Relaxed structures from a DFT study of the I2 stacking fault on (0001) in a random wurtzite Al0.75Sc0.25N alloy

They can include metastable forms and reference structures, such as a clean host or a free molecule. Learned potentials proposed many of the starting structures, and made any amorphous part.

The alloy (54 Al, 72 N and 18 Sc atoms), relaxed in r2SCAN:
144
Lattice="9.6726 -5.5845 0 0 11.169 0 -1.6121 -0.9308 15.1978" pbc="T T T"
Sc 8.036 -2.788 0.249
Al 3.294 -0.03 0.207
Al 6.477 -0.02 0.207
Al 1.7 2.881 0.223
Al 6.364 5.545 0.229
Sc 9.617 5.532 0.165
Al 0.007 5.633 0.214
Al 3.248 5.598 0.231
Sc 1.627 8.344 0.208
Al 4.849 8.341 0.224
Al 7.974 2.742 0.254
Al 4.839 2.84 0.271
N 3.237 -0.184 2.125
N 6.615 -0.143 2.114
N 1.715 2.935 2.116
N 0.045 5.73 2.135
N 4.851 -2.821 2.157
N -0.184 -0.09 2.237
N 8.028 2.77 2.221
N 4.852 2.976 2.223
N 6.412 5.611 2.156
N 3.224 5.675 2.179
N 7.982 -2.897 2.328
N 1.593 8.384 2.293
Sc 1.574 0.931 2.687
Sc 4.917 0.9 2.658
Al 8.088 0.904 2.746
Al 3.249 -1.956 2.774
Al 6.434 -1.925 2.821
Al 3.224 3.849 2.763
Al 6.474 3.815 2.762
Al 4.845 6.528 2.777
Al 1.616 6.561 2.807
Al -0.024 9.287 2.819
Al 7.974 -4.708 2.86
Sc -0.012 3.777 2.875
N 8.058 0.771 4.637
N 6.51 3.898 4.647
N 3.27 -2.036 4.653
N 6.424 -1.925 4.742
N 4.971 0.816 4.687
N 1.502 1.012 4.728
N 3.06 3.829 4.67
N 1.574 6.532 4.734
N 4.851 6.509 4.701
N 0.118 9.396 4.709
N 8.023 -4.656 4.791
N -0.056 3.711 5.006
Sc 4.846 2.82 5.169
Al 3.209 5.641 5.25
Al 4.834 -2.842 5.311
Sc 3.213 -0.064 5.295
Al 6.496 -0.099 5.314
Al -0.02 0.044 5.326
Al 1.593 2.792 5.326
Sc 8.101 2.774 5.306
Al -0.023 5.612 5.31
Al 1.646 8.401 5.255
Al 7.972 -2.842 5.382
Al 6.431 5.628 5.357
N 3.325 5.663 7.115
N 1.642 8.59 7.144
N 4.791 -2.77 7.222
N 0.004 0.033 7.249
N 6.451 -0.045 7.237
N 1.69 2.638 7.185
N 5.009 2.681 7.213
N -0.112 5.738 7.152
N 7.861 -2.891 7.334
N 6.427 5.557 7.305
N 3.261 0.002 7.37
N 8.101 2.811 7.432
Sc -0.004 3.732 7.635
Al 8.054 -4.721 7.844
Al 4.882 0.902 7.843
Sc 3.317 3.714 7.808
Al 6.457 3.684 7.848
Sc 1.62 6.625 7.788
Al 4.817 6.568 7.798
Al 0.064 9.378 7.827
Al 6.335 -1.861 7.862
Al 3.228 -1.828 7.858
Al 1.645 0.901 7.885
Al 8.014 0.903 7.857
N 8.185 -4.77 9.747
N 8.058 0.733 9.731
N 4.824 0.941 9.745
N 6.302 3.603 9.717
N 0.197 3.83 9.717
N 4.641 6.597 9.678
N 0.185 9.356 9.703
N 3.194 -1.851 9.756
N 6.246 -1.802 9.791
N 1.681 0.973 9.828
N 3.251 3.75 9.875
N 1.588 6.559 9.877
Sc 8.112 -2.73 10.178
Al 4.712 -2.801 10.346
Al 0.114 -0.035 10.309
Al 3.283 -0.027 10.328
Al 6.394 0.039 10.335
Sc 8.098 2.764 10.258
Sc 6.343 5.557 10.275
Al 4.779 2.74 10.397
Al 1.661 2.854 10.377
Al 0.028 5.59 10.39
Al 3.167 5.602 10.391
Al 1.657 8.4 10.393
N 4.71 -2.939 12.243
N 8.199 -2.678 12.227
N 0.074 -0.15 12.178
N 3.408 -0.125 12.243
N 6.448 0.209 12.216
N 4.763 2.755 12.304
N 1.612 2.94 12.274
N 3.184 5.562 12.28
N -0.019 5.665 12.313
N 1.628 8.356 12.295
N 8.055 2.834 12.381
N 6.297 5.484 12.354
Sc 6.413 -1.796 12.745
Sc 8.095 -4.669 12.768
Sc 1.697 0.925 12.821
Al 0.047 9.27 12.848
Al 3.234 -1.929 12.878
Al 4.846 0.943 12.903
Al 8.032 0.987 12.879
Al 6.357 3.651 12.895
Al 0.043 3.829 12.883
Al 3.208 3.752 12.88
Al 4.738 6.442 12.89
Al 1.631 6.511 12.851
N 0.139 -1.806 14.742
N 3.278 -1.897 14.812
N 6.475 -1.744 14.827
N 7.918 0.914 14.787
N 6.252 3.602 14.804
N 3.179 3.704 14.822
N 0.026 3.798 14.815
N 1.726 6.449 14.773
N 4.734 6.418 14.793
N 1.676 0.929 14.949
N 4.772 0.904 14.867
N -1.459 1.012 14.855

The alloy (54 Al, 72 N and 18 Sc atoms), relaxed in r2SCAN:
144
Lattice="9.6726 -5.5845 0 0 11.169 0 0 1.8615 15.1985" pbc="T T T"
Sc 3.232 -0.024 0.21
Al 6.457 -0.032 0.237
Sc 9.662 0.02 0.228
Sc 1.563 2.79 0.169
Al 4.916 2.785 0.182
Al 8.105 2.761 0.197
Al 3.309 5.67 0.179
Al 1.612 8.421 0.204
Al 4.842 8.388 0.237
Al 7.966 -2.834 0.262
Al 9.581 5.525 0.276
Al 6.435 5.619 0.254
N 4.87 2.625 2.106
N 8.25 2.63 2.102
N 3.331 5.701 2.078
N 1.657 8.509 2.127
N 8.013 -2.771 2.183
N 6.457 -0.028 2.166
N 1.438 2.719 2.244
N 9.638 5.552 2.242
N 6.453 5.751 2.211
N 4.826 8.463 2.182
N 9.612 -0.107 2.318
N 3.204 0.013 2.296
Sc 3.204 3.715 2.701
Sc 6.555 3.68 2.657
Al 6.447 -1.849 2.785
Al 4.862 0.849 2.771
Al 1.586 0.92 2.817
Al 8.057 0.856 2.815
Al 4.829 6.629 2.75
Al 8.076 6.597 2.766
Al 0.035 9.267 2.752
Al 3.223 9.354 2.805
Al 9.586 -1.916 2.861
Sc 1.618 6.556 2.874
N 0 9.139 4.641
N 6.456 -1.866 4.705
N 4.881 0.767 4.652
N 8.04 0.862 4.737
N 1.728 1.024 4.709
N 6.588 3.602 4.688
N 3.123 3.804 4.742
N 4.661 6.616 4.659
N 8.111 6.684 4.651
N 3.181 9.326 4.731
N 9.636 -1.866 4.791
N 1.561 6.498 5.009
Sc 6.448 5.606 5.167
Al 4.814 8.43 5.243
Al 3.256 0.027 5.251
Al 6.445 -0.047 5.308
Sc 4.832 2.731 5.316
Al 8.111 2.685 5.316
Al 1.594 2.839 5.329
Al 3.206 5.582 5.342
Al 1.593 8.399 5.314
Sc 0.04 11.148 5.296
Al 8.039 -2.749 5.352
Al 9.587 -0.053 5.382
N 3.255 0.216 7.14
N 4.932 8.452 7.107
N 6.404 0.025 7.221
N 8.066 2.741 7.238
N 3.306 5.433 7.206
N 6.617 5.468 7.208
N 1.508 8.527 7.157
N 8.036 -2.818 7.299
N 9.474 -0.102 7.326
N 1.618 2.831 7.253
N 4.875 2.799 7.394
N 0.043 11.186 7.425
Sc 1.603 6.521 7.645
Al 9.664 -1.926 7.845
Al 6.423 -1.809 7.787
Al 1.677 1.006 7.824
Sc 4.938 6.514 7.819
Al 8.068 6.476 7.83
Sc 3.237 9.422 7.792
Al 7.954 0.924 7.867
Al 4.839 0.963 7.86
Al 3.255 3.694 7.906
Al 6.505 3.695 7.854
Al 9.628 3.691 7.851
N 6.24 -1.78 9.663
N 1.795 0.992 9.699
N 0.115 3.609 9.748
N 7.91 6.398 9.691
N 1.805 6.621 9.726
N 0.001 9.106 9.723
N 4.803 0.938 9.755
N 7.872 0.976 9.797
N 6.46 3.733 9.759
N 3.291 3.765 9.865
N 4.883 6.56 9.887
N 3.205 9.367 9.885
Sc 0.062 5.633 10.224
Sc 0.029 11.144 10.224
Sc 7.936 -2.824 10.254
Al 6.323 -0.015 10.331
Al 1.702 2.755 10.332
Al 4.917 2.758 10.317
Al 3.256 0.041 10.408
Al 8.029 2.813 10.352
Al 6.41 5.54 10.411
Al 3.291 5.668 10.365
Al 1.647 8.391 10.377
Al 4.777 8.413 10.421
N 6.308 -0.159 12.212
N 1.639 2.641 12.214
N 5.056 2.66 12.221
N 8.108 2.954 12.243
N 3.265 5.766 12.244
N 7.838 -2.914 12.32
N 3.202 0.025 12.321
N 6.407 5.546 12.324
N 9.628 5.624 12.321
N 0.156 5.655 12.294
N 4.775 8.386 12.329
N 1.607 8.464 12.283
Sc 3.324 3.736 12.698
Sc 9.611 -1.945 12.806
Sc 8.003 0.937 12.771
Al 1.699 6.632 12.846
Al 6.342 -1.913 12.919
Al 1.567 0.889 12.88
Al 4.855 0.866 12.86
Al 6.503 3.716 12.88
Al 7.991 6.46 12.928
Al 4.853 6.557 12.886
Al 0.02 9.382 12.852
Al 3.209 9.351 12.877
N 4.949 0.863 14.775
N 6.508 3.687 14.813
N 3.351 3.791 14.779
N 4.89 6.53 14.836
N 1.761 6.636 14.76
N 6.386 9.287 14.847
N 0.03 9.428 14.759
N 3.235 9.382 14.808
N 1.467 12.086 14.791
N 9.488 -1.975 14.888
N 7.966 0.833 14.853
N 7.986 6.476 14.891

The alloy (54 Al, 72 N and 18 Sc atoms), relaxed in r2SCAN:
144
Lattice="9.6726 -5.5845 0 0 11.169 0 1.6121 -0.9308 15.2015" pbc="T T T"
Sc 3.174 -0.024 0.156
Al 6.501 -0.015 0.2
Sc 1.602 2.831 0.241
Al 4.925 2.882 0.19
Al 9.59 5.53 0.247
Al 0.053 5.57 0.206
Al 3.236 5.647 0.193
Al 6.468 5.595 0.238
Al 1.528 8.335 0.249
Sc 4.844 8.36 0.204
Al 8.076 -2.828 0.265
Al 8.051 2.819 0.252
N 6.442 -0.17 2.12
N 9.87 -0.154 2.111
N 4.949 2.921 2.085
N 3.276 5.726 2.118
N 8.072 -2.824 2.189
N 3.043 -0.087 2.23
N 8.067 2.946 2.21
N 9.633 5.593 2.171
N 6.449 5.667 2.183
N 1.581 8.353 2.219
N 4.816 -2.781 2.29
N 1.553 2.688 2.328
Sc 8.152 0.873 2.65
Sc 4.793 0.934 2.703
Al 1.652 6.485 2.744
Al 8.069 -4.649 2.788
Al 6.468 -1.948 2.778
Al 9.671 -1.932 2.823
Al 6.448 3.836 2.754
Al 9.69 3.797 2.762
Al 4.843 6.561 2.801
Al 3.199 9.292 2.814
Al 1.526 0.873 2.855
Sc 3.231 3.776 2.872
N 9.726 3.888 4.648
N 1.616 6.354 4.636
N 6.491 -2.029 4.657
N 9.653 -1.929 4.741
N 3.342 -1.771 4.706
N 8.195 0.805 4.68
N 4.729 1.013 4.743
N 6.278 3.823 4.662
N 4.798 6.532 4.728
N 8.073 6.505 4.708
N 1.575 0.922 4.788
N 3.174 3.709 5.007
Sc 8.063 2.809 5.164
Al 6.429 5.636 5.246
Al 4.868 -2.768 5.256
Al 8.058 -2.841 5.307
Sc 6.437 -0.063 5.313
Al 9.724 -0.104 5.309
Al 3.204 0.043 5.33
Al 4.819 2.791 5.341
Al 3.206 5.611 5.312
Sc 1.654 8.356 5.299
Al 9.654 -5.546 5.356
Al 1.528 2.738 5.377
N 4.865 -2.579 7.147
N 6.543 5.66 7.111
N 8.014 -2.767 7.22
N 9.676 -0.049 7.228
N 4.918 2.642 7.204
N 8.228 2.676 7.206
N 3.117 5.737 7.155
N 3.231 0.033 7.251
N 1.414 2.688 7.323
N 9.65 5.556 7.307
N 6.484 0.007 7.394
N 1.656 8.393 7.423
Sc 3.215 3.731 7.64
Al 8.034 -4.598 7.789
Al 3.287 -1.79 7.83
Al 1.609 0.864 7.843
Sc 6.549 3.721 7.821
Al 9.681 3.677 7.833
Al 1.563 6.483 7.848
Sc 4.846 6.626 7.798
Al 9.565 -1.865 7.857
Al 6.45 -1.829 7.864
Al 4.863 0.903 7.904
Al 8.115 0.903 7.85
N 3.401 -1.808 9.707
N 1.741 0.813 9.745
N 9.526 3.594 9.694
N 3.411 3.83 9.718
N 1.6 6.31 9.718
N 7.852 6.605 9.667
N 6.414 -1.849 9.764
N 9.482 -1.81 9.781
N 8.068 0.946 9.754
N 4.896 0.98 9.86
N 6.49 3.774 9.893
N 4.806 6.572 9.892
Sc 1.666 2.839 10.207
Sc 9.559 5.551 10.227
Sc 1.639 8.335 10.243
Al 7.946 -2.797 10.334
Al 3.322 -0.045 10.341
Al 6.521 -0.017 10.31
Al 4.867 -2.755 10.41
Al 9.629 0.018 10.355
Al 8.017 2.749 10.413
Al 4.893 2.882 10.369
Al 3.239 5.595 10.374
Al 6.388 5.631 10.42
N 7.946 -2.931 12.222
N 3.274 -0.18 12.231
N 6.654 -0.096 12.206
N 4.822 -2.777 12.324
N 9.695 0.153 12.251
N 8.009 2.764 12.326
N 1.762 2.853 12.267
N 4.861 2.99 12.253
N 9.489 5.452 12.28
N 6.395 5.623 12.33
N 3.181 5.663 12.277
N 1.563 8.367 12.348
Sc 4.934 0.964 12.726
Al 6.474 -1.89 12.819
Sc 9.651 -1.849 12.808
Sc 1.581 0.846 12.797
Al 8.103 0.939 12.894
Al 9.61 3.663 12.911
Al 3.279 3.84 12.851
Al 6.455 3.794 12.877
Al 1.596 6.549 12.914
Al 4.782 6.543 12.858
Al 8.006 6.458 12.883
Al 3.174 9.223 12.888
N 6.578 -1.799 14.716
N 8.173 -4.714 14.798
N 8.111 0.932 14.842
N 4.981 1.033 14.822
N 9.619 3.688 14.844
N 6.474 3.801 14.809
N 3.266 3.869 14.757
N 4.694 6.516 14.775
N 3.047 9.202 14.801
N 11.202 -4.755 14.879
N 9.728 -1.887 14.915
N 11.221 0.906 14.878

The alloy (54 Al, 72 N and 18 Sc atoms), relaxed in r2SCAN:
144
Lattice="9.6726 -5.5845 0 0 11.169 0 0 -1.8615 15.1864" pbc="T T T"
Sc 9.626 -1.803 0.149
Sc 1.58 0.932 0.131
Sc 3.255 9.232 0.098
Al 6.42 -1.904 0.197
Al 4.931 1.012 0.173
Al 8.088 1.024 0.205
Al 6.459 3.73 0.22
Al 9.635 3.695 0.206
Al 3.313 3.784 0.194
Al 4.843 6.445 0.21
Al 1.641 6.499 0.216
Al 7.969 6.462 0.225
N 6.417 -2.079 2.096
N 4.886 1.077 2.094
N 8.219 1.085 2.12
N 3.293 3.816 2.113
N 4.844 6.429 2.136
N 0.039 9.333 2.143
N 8.025 -4.708 2.169
N 3.268 -2.028 2.184
N 9.506 -1.787 2.244
N 1.459 0.917 2.206
N 6.471 3.738 2.157
N 1.621 6.51 2.164
Sc 6.552 -0.059 2.625
Al 4.853 -2.936 2.734
Sc 3.218 -0.014 2.735
Al 4.834 2.873 2.72
Al 8.113 2.879 2.725
Al 3.232 5.609 2.749
Al 9.609 -5.609 2.796
Al 8.009 -2.873 2.778
Al 0.005 5.632 2.763
Al 6.443 5.557 2.767
Al 1.628 8.367 2.751
Sc 1.568 2.85 2.871
N 4.873 -2.975 4.636
N 8.113 2.952 4.635
N 8.043 -2.876 4.724
N 6.579 -0.134 4.684
N 9.669 -0.103 4.671
N 4.671 2.871 4.658
N 3.179 5.61 4.702
N 6.449 5.564 4.7
N 1.727 8.478 4.675
N 9.643 -5.581 4.757
N 3.134 0.066 4.788
N 1.545 2.784 5.027
Sc 6.459 1.864 5.198
Al 4.804 4.696 5.246
Al 6.439 -3.782 5.305
Sc 4.835 -1.014 5.346
Al 8.114 -1.037 5.311
Al 1.594 -0.883 5.348
Al 1.585 4.694 5.32
Al 8.045 4.694 5.341
Al 3.251 7.475 5.265
Al 9.58 -3.781 5.404
Al 3.197 1.857 5.354
Sc 0.051 7.461 5.355
N 4.923 4.731 7.112
N 6.396 -3.695 7.223
N 8.066 -0.986 7.24
N 3.295 1.712 7.221
N 6.623 1.744 7.226
N 1.512 4.813 7.166
N 3.246 7.668 7.156
N 9.465 -3.831 7.342
N 1.606 -0.899 7.276
N 8.041 4.629 7.307
N 4.872 -0.928 7.42
N 0.05 7.471 7.474
Sc 1.594 2.802 7.649
Sc 4.93 2.788 7.816
Al 8.068 2.758 7.85
Al 6.42 5.64 7.785
Sc 3.235 5.702 7.811
Al 9.663 -5.646 7.875
Al 4.835 -2.763 7.883
Al 7.947 -2.8 7.873
Al 3.249 -0.028 7.915
Al 6.506 -0.033 7.862
Al 9.628 -0.035 7.858
Al 1.681 8.456 7.87
N 7.912 2.676 9.704
N 1.794 2.89 9.734
N -0.001 5.373 9.726
N 6.236 5.677 9.662
N 1.803 8.435 9.75
N 4.798 -2.784 9.782
N 7.862 -2.74 9.803
N 0.123 -0.102 9.793
N 6.456 0.014 9.759
N 3.285 0.041 9.871
N 4.873 2.83 9.877
N 3.198 5.64 9.904
Sc 7.931 4.625 10.248
Sc 0.027 7.406 10.236
Al 4.911 -0.952 10.326
Sc 0.048 1.933 10.258
Al 6.323 -3.733 10.35
Al 1.714 -0.965 10.372
Al 8.021 -0.9 10.354
Al 6.406 1.82 10.403
Al 3.282 1.939 10.374
Al 1.638 4.655 10.386
Al 4.782 4.682 10.405
Al 3.267 7.472 10.449
N 6.304 -3.867 12.238
N 5.06 -1.031 12.227
N 8.098 -0.733 12.234
N 1.66 -1.091 12.27
N 6.414 1.843 12.301
N 9.643 1.867 12.335
N 0.113 1.975 12.346
N 3.257 2.041 12.255
N 7.846 4.532 12.299
N 4.801 4.645 12.292
N 1.598 4.71 12.287
N 3.231 7.428 12.384
Sc 9.605 -5.644 12.754
Sc 7.966 -2.716 12.793
Sc 3.334 0.027 12.752
Al 4.866 -2.81 12.876
Al 6.506 0.039 12.881
Al 8.009 2.738 12.906
Al 4.863 2.832 12.872
Al 1.692 2.892 12.887
Al 3.223 5.535 12.856
Al 6.349 5.527 12.898
Al 0.024 5.625 12.885
Al 1.58 8.298 12.869
N 1.494 8.277 14.742
N 9.48 -5.639 14.793
N 4.95 -2.688 14.778
N 3.368 0.093 14.821
N 6.511 0.063 14.794
N 1.751 2.845 14.785
N 4.91 2.788 14.785
N 8.035 2.759 14.826
N 3.252 5.392 14.75
N 0.034 5.567 14.799
N 6.391 5.561 14.802
N 7.892 -2.659 14.868

The alloy (54 Al, 72 N and 18 Sc atoms), relaxed in r2SCAN:
144
Lattice="9.6726 -5.5845 0 0 11.169 0 1.6121 0.9308 15.2065" pbc="T T T"
Al 6.445 -1.887 0.205
Sc 9.667 -1.829 0.178
Sc 1.659 0.928 0.187
Al 4.943 0.915 0.172
Al 8.04 0.918 0.187
Al 9.651 3.729 0.154
Al 3.259 3.782 0.153
Al 6.443 3.762 0.164
Al 1.581 6.527 0.182
Al 4.84 6.5 0.194
Al 7.994 6.477 0.214
Sc 3.258 9.27 0.16
N 6.455 -1.951 2.134
N 4.887 0.745 2.086
N 8.037 0.751 2.094
N 3.042 3.72 2.071
N 6.432 3.87 2.081
N 9.804 3.854 2.084
N 1.438 6.588 2.108
N 4.879 6.598 2.111
N 8.066 6.516 2.158
N 9.65 -1.897 2.292
N 1.675 0.951 2.282
N 3.23 9.294 2.282
Sc 8.116 2.763 2.641
Al 6.469 -0.136 2.707
Sc 4.775 2.763 2.666
Al 6.423 5.659 2.724
Al 9.716 5.654 2.736
Al 1.593 8.403 2.744
Al 8.056 -2.826 2.784
Al 3.276 -0.017 2.793
Al 9.622 -0.047 2.788
Al 1.567 2.785 2.835
Sc 3.15 5.631 2.815
Al 4.85 8.388 2.783
N 6.489 -0.174 4.616
N 8.058 -2.819 4.717
N 9.66 -0.057 4.729
N 3.377 0.109 4.702
N 8.174 2.674 4.695
N 4.73 2.867 4.73
N 6.282 5.664 4.655
N 9.722 5.732 4.651
N 1.589 8.251 4.652
N 4.805 8.393 4.728
N 1.6 2.81 4.783
N 3.151 5.575 4.985
Sc 8.064 4.666 5.224
Al 9.665 -3.684 5.344
Al 8.055 -0.984 5.298
Al 4.883 -0.909 5.276
Sc 6.426 1.789 5.332
Al 9.71 1.769 5.324
Al 4.802 4.651 5.327
Al 3.191 7.477 5.304
Al 6.423 7.478 5.263
Sc 1.678 10.245 5.336
Al 3.218 1.915 5.353
Al 1.521 4.612 5.407
N 6.54 7.511 7.127
N 8.013 -0.902 7.219
N 4.87 -0.716 7.162
N 9.672 1.815 7.248
N 4.904 4.5 7.198
N 8.229 4.543 7.248
N 3.115 7.6 7.153
N 9.659 -3.747 7.306
N 3.231 1.895 7.275
N 1.411 4.555 7.346
N 6.482 1.867 7.41
N 1.663 10.263 7.458
Sc 3.213 5.596 7.654
Al 8.037 -2.74 7.785
Sc 6.533 5.574 7.834
Sc 4.845 8.485 7.804
Al 6.453 0.031 7.88
Al 9.561 -0.002 7.874
Al 3.298 0.077 7.86
Al 1.609 2.731 7.865
Al 4.864 2.768 7.916
Al 8.112 2.762 7.868
Al 9.684 5.551 7.855
Al 1.566 8.344 7.858
N 7.854 -2.705 9.663
N 3.416 0.057 9.739
N 9.529 5.47 9.716
N 3.415 5.687 9.737
N 1.612 8.17 9.728
N 6.415 0.011 9.776
N 9.479 0.053 9.803
N 1.741 2.683 9.774
N 8.066 2.809 9.767
N 4.903 2.839 9.867
N 6.487 5.625 9.897
N 4.812 8.428 9.898
Sc 1.666 4.713 10.24
Sc 1.645 10.201 10.245
Sc 9.554 -3.745 10.255
Al 7.938 -0.943 10.34
Al 6.524 1.84 10.331
Al 4.881 -0.907 10.434
Al 3.332 1.827 10.362
Al 9.632 1.893 10.356
Al 8.02 4.614 10.418
Al 4.896 4.73 10.387
Al 3.25 7.453 10.392
Al 6.395 7.48 10.417
N 7.921 -1.081 12.219
N 6.671 1.753 12.231
N 9.7 2.054 12.24
N 9.471 -3.832 12.311
N 3.286 1.702 12.252
N 8.02 4.637 12.329
N 1.743 4.742 12.315
N 4.866 4.831 12.268
N 3.2 7.516 12.299
N 6.408 7.45 12.314
N 1.586 10.249 12.346
N 4.844 -0.949 12.358
Sc 9.597 0.048 12.763
Sc 1.573 2.723 12.785
Sc 4.955 2.812 12.762
Al 7.97 -2.839 12.907
Al 3.211 -0.072 12.863
Al 6.48 -0.04 12.86
Al 8.111 2.821 12.901
Al 9.625 5.54 12.904
Al 6.459 5.636 12.886
Al 3.293 5.689 12.872
Al 4.824 8.35 12.877
Al 1.612 8.423 12.896
N 6.574 0.052 14.745
N 3.138 11.085 14.731
N 11.162 -2.872 14.837
N 8.026 -2.799 14.817
N 9.546 0.056 14.817
N 8.107 2.837 14.832
N 5.03 2.874 14.836
N 6.481 5.61 14.811
N 9.648 5.569 14.817
N 3.341 5.665 14.76
N 4.833 8.228 14.785
N 1.578 8.369 14.819

The alloy (54 Al, 72 N and 18 Sc atoms), relaxed in r2SCAN:
144
Lattice="9.6726 -5.5845 0 0 11.169 0 -1.6121 0.9308 15.1921" pbc="T T T"
Sc 9.634 -1.807 0.098
Sc 1.645 0.872 0.136
Al 6.426 -1.856 0.235
Al 4.915 0.915 0.176
Al 7.994 0.985 0.222
Al 9.616 3.674 0.211
Al 3.314 3.821 0.167
Al 6.485 3.768 0.18
Al 1.635 6.527 0.191
Al 4.856 6.491 0.217
Al 8.012 6.484 0.211
Sc 3.256 9.238 0.153
N 8.092 -4.642 2.147
N 4.824 0.719 2.084
N 7.888 1.011 2.134
N 6.581 3.85 2.103
N 3.243 3.896 2.088
N 1.663 6.612 2.107
N 6.425 -1.911 2.172
N 1.663 0.755 2.208
N -0.16 3.72 2.19
N 4.862 6.53 2.156
N -0.006 9.293 2.162
N 3.241 9.214 2.254
Sc 4.901 2.743 2.626
Sc 1.588 2.786 2.728
Al 8.048 2.822 2.736
Al 3.212 5.68 2.719
Al 6.496 5.652 2.72
Al 8.004 -2.822 2.793
Al 3.258 -0.134 2.764
Al 6.411 -0.071 2.758
Sc -0.066 5.651 2.844
Al 4.851 8.343 2.795
Al 1.606 8.401 2.772
Al 0.014 11.149 2.754
N 8.051 2.667 4.643
N 6.505 5.733 4.633
N 3.272 -0.168 4.663
N 6.444 -0.079 4.707
N 0.114 0.096 4.679
N 4.959 2.666 4.684
N 3.057 5.675 4.655
N 1.558 8.403 4.722
N 4.856 8.352 4.723
N 8.036 -2.793 4.754
N 1.516 2.866 4.781
N -0.071 5.575 5.006
Sc 4.842 4.663 5.202
Al 6.446 -3.693 5.348
Al 4.841 -0.986 5.309
Al 1.643 -0.899 5.272
Al 6.495 1.756 5.305
Al -0.017 1.907 5.347
Al 1.58 4.658 5.345
Sc 8.112 4.651 5.347
Al -0.034 7.478 5.317
Al 3.195 7.495 5.25
Al 7.974 -0.991 5.397
Sc 3.216 1.792 5.353
N 3.313 7.523 7.115
N 4.792 -0.901 7.226
N 1.635 -0.71 7.16
N 6.45 1.807 7.236
N 1.68 4.509 7.215
N 5.008 4.54 7.231
N -0.11 7.597 7.163
N 7.857 -1.04 7.338
N -0.004 1.894 7.274
N 6.437 7.417 7.311
N 3.258 1.869 7.423
N 8.108 4.673 7.468
Sc -0.019 5.592 7.659
Al 4.813 -2.739 7.781
Sc 3.315 5.582 7.821
Sc 1.618 8.489 7.801
Al 8.055 -2.855 7.878
Al 3.226 0.03 7.877
Al 6.341 -0.006 7.875
Al 0.067 0.079 7.865
Al 1.634 2.769 7.915
Al 4.892 2.762 7.863
Al 8.011 2.754 7.859
Al 6.458 5.548 7.854
N 0.188 0.059 9.743
N 8.056 2.58 9.727
N 6.302 5.47 9.71
N 0.181 5.682 9.747
N 4.629 8.466 9.657
N 8.189 -2.895 9.797
N 3.187 0.009 9.774
N 6.256 0.054 9.805
N 4.841 2.808 9.761
N 1.673 2.838 9.869
N 3.261 5.624 9.884
N 1.585 8.426 9.895
Sc 8.089 4.611 10.238
Al 4.711 -0.943 10.338
Sc 8.11 -0.864 10.27
Al 3.295 1.841 10.323
Sc 6.322 7.422 10.254
Al 1.653 -0.908 10.431
Al 0.11 1.823 10.376
Al 6.405 1.895 10.357
Al 4.794 4.614 10.408
Al 1.672 4.731 10.382
Al 0.023 7.452 10.392
Al 3.172 7.479 10.406
N 4.691 -1.078 12.217
N 3.438 1.757 12.224
N 6.469 2.061 12.239
N 0.068 1.688 12.277
N 4.802 4.64 12.31
N 8.029 4.65 12.333
N 1.65 4.837 12.267
N 6.241 7.337 12.309
N -0.021 7.513 12.298
N 3.196 7.451 12.297
N 8.178 -0.826 12.36
N 1.615 10.215 12.352
Sc 8.017 -2.865 12.762
Sc 6.345 0.071 12.776
Sc 1.73 2.822 12.773
Al 3.244 -0.038 12.851
Al 4.874 2.831 12.889
Al 8.06 2.827 12.904
Al 6.407 5.537 12.896
Al 3.255 5.642 12.875
Al 0.081 5.694 12.881
Al 1.613 8.344 12.856
Al 4.745 8.336 12.913
Al -0.026 11.068 12.866
N 3.329 0.059 14.732
N 1.647 8.212 14.748
N -0.118 11.017 14.738
N 7.943 -2.87 14.803
N 6.281 0.116 14.838
N 8.033 2.75 14.832
N 4.844 2.86 14.809
N 3.308 5.62 14.793
N 6.445 5.572 14.804
N 0.14 5.662 14.773
N 4.808 8.389 14.834
N 1.785 2.898 14.855
